Relaxed structures: P63/mmc SrCuAs(10-12) on P63/mmc WSe2(0001)

2 cells of SrCuAs(10-12) on 10 of WSe2(0001), with [1-210] along [5-4-10]; the film is strained by +3.9% and −4.9% in the plane and +0.7% along its normal. The learned potential PET-MAD placed the film on the substrate, for up to three pairs of terminations. DFT then relaxed up to 6 Å on each side of the interface, with the rest of the substrate held and the rest of the film rigid, and the same atoms of each slab alone.

The interface (32 As, 32 Cu, 80 Se, 32 Sr and 40 W atoms), relaxed in r2SCAN+rVV10:
216
Lattice="-1.6497 8.5719 0 -9.8979 -5.7146 0 0 0 60.48" pbc="T T F"
Se -9.892 -1.912 7.183
Se -6.592 -1.912 7.183
Se -8.242 0.946 7.183
Se -4.942 0.946 7.183
Se -1.643 0.946 7.183
Se -9.892 3.803 7.183
Se -6.592 3.803 7.183
Se -3.293 3.803 7.183
Se -4.942 6.66 7.183
Se -1.643 6.66 7.183
W -9.894 -3.816 8.846
W -8.245 -0.959 8.846
W -4.945 -0.959 8.846
W -9.894 1.898 8.846
W -6.595 1.898 8.846
W -3.296 1.898 8.846
W -8.245 4.755 8.846
W -4.945 4.755 8.846
W -1.646 4.755 8.846
W -3.296 7.613 8.846
Se -9.894 -1.912 10.507
Se -6.595 -1.912 10.507
Se -8.245 0.945 10.507
Se -4.945 0.945 10.507
Se -1.646 0.945 10.507
Se -9.894 3.803 10.507
Se -6.595 3.803 10.507
Se -3.295 3.803 10.507
Se -4.945 6.66 10.507
Se -1.646 6.66 10.507
Se -9.898 -3.81 13.823
Se -6.599 -3.81 13.823
Se -8.248 -0.952 13.823
Se -4.949 -0.952 13.823
Se -1.65 -0.952 13.823
Se -9.898 1.905 13.823
Se -6.599 1.905 13.823
Se -3.299 1.905 13.823
Se -4.949 4.762 13.823
Se -1.65 4.762 13.823
W -8.248 -4.762 15.489
W -9.898 -1.905 15.489
W -6.599 -1.905 15.489
W -3.299 -1.905 15.489
W -8.248 0.952 15.489
W -4.949 0.952 15.489
W -1.65 0.952 15.489
W -6.599 3.81 15.489
W -3.299 3.81 15.489
W -1.65 6.667 15.489
Se -9.898 -3.81 17.155
Se -6.599 -3.81 17.155
Se -8.248 -0.952 17.155
Se -4.949 -0.952 17.155
Se -1.65 -0.952 17.155
Se -9.898 1.905 17.155
Se -6.599 1.905 17.155
Se -3.299 1.905 17.155
Se -4.949 4.762 17.155
Se -1.65 4.762 17.155
Se -8.248 -4.762 20.364
Se -9.898 -1.905 20.364
Se -6.599 -1.905 20.364
Se -3.299 -1.905 20.364
Se -8.248 0.952 20.364
Se -4.949 0.952 20.364
Se -1.65 0.952 20.364
Se -6.599 3.81 20.364
Se -3.299 3.81 20.364
Se -1.65 6.667 20.364
W -9.898 -3.81 22.031
W -6.599 -3.81 22.031
W -8.248 -0.952 22.031
W -4.949 -0.952 22.031
W -1.65 -0.952 22.031
W -9.898 1.905 22.031
W -6.599 1.905 22.031
W -3.299 1.905 22.031
W -4.949 4.762 22.031
W -1.65 4.762 22.031
Se -8.248 -4.762 23.697
Se -9.898 -1.905 23.697
Se -6.599 -1.905 23.697
Se -3.299 -1.905 23.697
Se -8.248 0.952 23.697
Se -4.949 0.952 23.697
Se -1.65 0.952 23.697
Se -6.599 3.81 23.697
Se -3.299 3.81 23.697
Se -1.65 6.667 23.697
Se -3.312 1.923 26.938
Se -4.964 4.785 26.931
Se -1.647 4.785 26.95
Se -9.895 -3.801 26.961
Se -6.612 -3.801 26.958
Se -8.248 -0.93 26.953
Se -4.949 -0.926 26.962
Se -1.653 -0.943 26.961
Se -9.889 1.923 26.976
Se -6.609 1.906 26.975
W -8.251 -4.75 28.648
W -9.892 -1.889 28.614
W -6.604 -1.886 28.614
W -3.311 -1.9 28.628
W -4.941 0.979 28.637
W -1.669 0.978 28.613
W -6.599 3.828 28.609
W -3.318 3.833 28.599
W -1.644 6.683 28.626
W -8.255 0.953 28.652
Se -9.923 -3.795 30.299
Se -6.589 -3.784 30.293
Se -8.241 -0.968 30.305
Se -4.958 -0.941 30.307
Se -1.663 -0.927 30.281
Se -9.893 1.923 30.33
Se -6.6 1.926 30.324
Se -3.294 1.944 30.288
Se -4.954 4.773 30.281
Se -1.66 4.769 30.281
Cu -9.026 2.085 33.048
Cu -8.171 -2.185 33.148
As -2.929 0.646 33.221
Sr -1.224 3.153 33.239
As -3.716 4.956 33.267
Sr -2.051 7.445 33.272
Sr -5.958 0.22 33.403
Sr -6.768 4.484 33.386
As -8.211 -4.413 33.866
As -9.058 -0.117 33.877
Cu -4.14 2.67 33.946
Cu -3.323 -1.623 33.95
Cu -9.855 -4.638 35.684
As -4.931 -1.83 35.741
Cu -10.696 -0.353 35.689
As -5.75 2.46 35.743
Sr -7.951 -2.219 36.239
Sr -8.776 2.067 36.217
Sr -2.995 0.633 36.272
Sr -3.823 4.921 36.291
Cu -6.077 0.213 36.64
Cu -6.904 4.498 36.638
As -1.083 3.112 36.653
As -1.908 7.404 36.66
As -7.561 0.006 38.542
Cu -2.615 2.866 38.542
As -8.386 4.292 38.542
Cu -3.439 7.152 38.542
Sr -9.799 -4.686 39.008
Sr -4.851 -1.829 39.006
Sr -10.624 -0.4 39.008
Sr -5.675 2.457 39.006
Cu -7.912 -2.237 39.471
As -2.965 0.626 39.474
Cu -8.737 2.049 39.471
As -3.79 4.912 39.474
As -9.438 -2.442 41.343
Cu -4.491 0.418 41.344
As -10.263 1.844 41.343
Cu -5.316 4.704 41.344
Sr -7.552 0.009 41.808
Sr -2.603 2.867 41.809
Sr -8.377 4.295 41.808
Sr -3.428 7.152 41.809
Cu -9.788 -4.685 42.273
As -4.842 -1.822 42.275
Cu -10.613 -0.399 42.273
As -5.667 2.464 42.275
Cu -6.368 -2.03 44.145
As -1.417 0.825 44.145
Cu -7.192 2.256 44.145
As -2.241 5.111 44.145
Sr -9.428 -2.439 44.609
Sr -4.479 0.419 44.611
Sr -10.253 1.847 44.609
Sr -5.304 4.705 44.611
As -7.543 0.016 45.077
Cu -2.592 2.867 45.074
As -8.368 4.302 45.077
Cu -3.417 7.153 45.074
Cu -8.244 -4.478 46.947
As -3.293 -1.623 46.946
Cu -9.069 -0.192 46.947
As -4.118 2.663 46.946
Sr -6.356 -2.029 47.413
Sr -1.407 0.828 47.411
Sr -7.181 2.257 47.413
Sr -2.232 5.114 47.411
As -9.42 -2.432 47.878
Cu -4.468 0.419 47.876
As -10.245 1.854 47.878
Cu -5.293 4.705 47.876
Cu -1.05 3.059 49.734
Cu -1.875 7.345 49.734
As -6.018 0.172 49.776
As -6.843 4.458 49.776
Sr -8.241 -4.481 50.102
Sr -9.066 -0.196 50.102
Sr -3.299 -1.644 50.188
Sr -4.123 2.642 50.188
Cu -6.337 -2.079 50.732
As -1.368 0.818 50.665
Cu -7.162 2.207 50.732
As -2.193 5.104 50.665
Cu -2.98 0.594 52.513
Cu -3.805 4.879 52.513
As -7.922 -2.282 52.608
As -8.747 2.004 52.608
Sr -1.186 3.046 52.924
Sr -2.011 7.332 52.924
Cu -8.12 -4.53 53.092
Cu -8.945 -0.244 53.092
Sr -5.877 0.139 53.154
Sr -6.701 4.425 53.154
As -3.345 -1.663 53.325
As -4.17 2.623 53.325

The strained slab of P63/mmc SrCuAs(10-12) alone (32 As, 32 Cu and 32 Sr atoms), relaxed in r2SCAN+rVV10:
96
Lattice="-1.6497 8.5719 0 -9.8979 -5.7146 0 0 0 33.6" pbc="T T F"
As -2.971 0.67 6.68
As -3.796 4.956 6.679
Sr -1.299 3.161 6.819
Sr -2.124 7.446 6.82
Cu -8.163 -2.18 6.865
Cu -8.988 2.106 6.865
Sr -5.955 0.227 7.109
Sr -6.78 4.513 7.11
As -8.28 -4.414 7.39
As -9.105 -0.128 7.391
Cu -3.363 -1.597 7.478
Cu -4.188 2.688 7.478
Cu -9.881 -4.636 9.269
As -4.945 -1.823 9.349
Cu -10.705 -0.35 9.27
As -5.77 2.462 9.349
Sr -3.016 0.643 9.796
Sr -3.841 4.929 9.795
Sr -7.97 -2.235 9.891
Sr -8.795 2.051 9.891
As -1.11 3.116 10.233
As -1.935 7.402 10.233
Cu -6.088 0.215 10.27
Cu -6.913 4.501 10.27
As -7.607 0.005 12.131
Cu -2.66 2.865 12.132
As -8.432 4.291 12.131
Cu -3.485 7.151 12.132
Sr -9.845 -4.687 12.598
Sr -4.896 -1.829 12.596
Sr -10.67 -0.401 12.598
Sr -5.721 2.456 12.596
Cu -7.958 -2.238 13.061
As -3.011 0.625 13.063
Cu -8.783 2.048 13.061
As -3.836 4.911 13.063
As -9.484 -2.443 14.933
Cu -4.537 0.417 14.933
As -10.309 1.843 14.933
Cu -5.362 4.703 14.933
Sr -7.598 0.009 15.397
Sr -2.649 2.866 15.399
Sr -8.423 4.294 15.397
Sr -3.473 7.152 15.399
Cu -9.834 -4.686 15.862
As -4.888 -1.823 15.865
Cu -10.659 -0.4 15.862
As -5.713 2.463 15.865
Cu -6.414 -2.031 17.735
As -1.462 0.824 17.734
Cu -7.238 2.255 17.735
As -2.287 5.11 17.734
Sr -9.474 -2.439 18.199
Sr -4.525 0.418 18.201
Sr -10.299 1.847 18.199
Sr -5.35 4.704 18.201
As -7.589 0.015 18.666
Cu -2.638 2.866 18.664
As -8.414 4.301 18.666
Cu -3.463 7.152 18.664
Cu -8.29 -4.479 20.536
As -3.339 -1.624 20.536
Cu -9.115 -0.193 20.536
As -4.164 2.662 20.536
Sr -6.402 -2.03 21.002
Sr -1.453 0.827 21
Sr -7.227 2.256 21.002
Sr -2.278 5.113 21
As -9.466 -2.433 21.468
Cu -4.514 0.418 21.465
As -10.291 1.853 21.468
Cu -5.339 4.704 21.465
Cu -1.096 3.058 23.323
Cu -1.921 7.344 23.323
As -6.064 0.171 23.366
As -6.889 4.457 23.366
Sr -8.287 -4.482 23.691
Sr -9.111 -0.197 23.691
Sr -3.344 -1.645 23.778
Sr -4.169 2.641 23.778
Cu -6.383 -2.08 24.321
As -1.414 0.817 24.254
Cu -7.208 2.206 24.321
As -2.239 5.103 24.254
Cu -3.026 0.593 26.102
Cu -3.851 4.878 26.102
As -7.968 -2.283 26.198
As -8.793 2.003 26.198
Sr -1.232 3.045 26.513
Sr -2.057 7.331 26.513
Cu -8.166 -4.531 26.681
Cu -8.991 -0.245 26.681
Sr -5.922 0.138 26.744
Sr -6.747 4.424 26.744
As -3.391 -1.664 26.914
As -4.216 2.622 26.914
